Relaxed surfaces of SiBe2 (Fm-3m)

Miller indices refer to the conventional cell with roughly a = 5.2 Å. A slab's termination, or an adsorbate's site, needn't be the most stable one. Unless it was free, the lattice is the bulk crystal's, which may come from another functional.

A (111) slab (10 Be and 5 Si atoms), relaxed in r2SCAN with the first 5 atoms held:
15
Lattice="3.7356 0 0 -1.8678 3.2351 0 0 0 27.4455" pbc="T T F"
Be 1.868 1.078 11.435
Be 0 2.157 12.96
Si 1.868 1.078 13.723
Be 0 0 14.485
Be 1.868 1.078 16.01
Si 0 0 7.441
Be 1.868 1.078 7.419
Be 0 2.157 8.392
Be 0 0 9.875
Si 0 2.157 10.669
Si 0 0 16.777
Be 0 2.157 17.571
Be 0 0 19.053
Be 1.868 1.078 20.026
Si 0 2.157 20.004

A (331) slab (20 Be and 10 Si atoms), relaxed in r2SCAN with the first 12 atoms held:
30
Lattice="3.7356 0 0 1.8678 8.1416 0 0 0 25.2339" pbc="T T F"
Be 1.868 2.143 10.496
Si 3.736 0.857 10.799
Be 3.736 7.713 11.102
Be 3.736 5.142 11.708
Si 1.868 3.857 12.011
Be 3.736 2.571 12.314
Be 0 0 12.92
Si 3.736 6.856 13.223
Be 1.868 5.571 13.526
Be 1.868 3 14.132
Si 3.736 1.714 14.435
Be 1.868 0.429 14.738
Si 1.868 8.077 6.983
Be 1.868 1.087 7.252
Be 3.736 7.097 7.683
Si 1.868 3.031 8.223
Be 3.736 4.107 8.491
Be 3.736 1.671 8.61
Be 1.868 7.32 9.197
Si 3.736 5.995 9.585
Be 1.868 4.658 9.868
Be 3.736 6.055 15.366
Si 1.868 4.718 15.649
Be 3.736 3.393 16.037
Be 3.736 0.9 16.624
Be 1.868 6.606 16.743
Si 3.736 7.682 17.011
Be 1.868 3.615 17.551
Be 1.868 1.484 17.982
Si 3.736 2.636 18.251

A (110) slab (16 Be and 8 Si atoms), relaxed in r2SCAN with the first 12 atoms held:
24
Lattice="3.7356 0 0 0 5.283 0 0 0 26.7946" pbc="T T F"
Si 0 0 10.596
Be 1.868 1.321 10.596
Be 1.868 3.962 10.596
Be 0 1.321 12.463
Si 1.868 2.641 12.463
Be 0 3.962 12.463
Si 0 0 14.331
Be 1.868 1.321 14.331
Be 1.868 3.962 14.331
Be 0 1.321 16.199
Si 1.868 2.641 16.199
Be 0 3.962 16.199
Si 0 0 6.659
Be 1.868 1.098 7.139
Be 1.868 4.185 7.139
Be 0 1.263 8.644
Be 0 4.02 8.644
Si 1.868 2.641 8.716
Si 0 0 18.079
Be 1.868 1.379 18.151
Be 1.868 3.904 18.151
Be 0 1.543 19.655
Be 0 3.74 19.655
Si 1.868 2.641 20.136
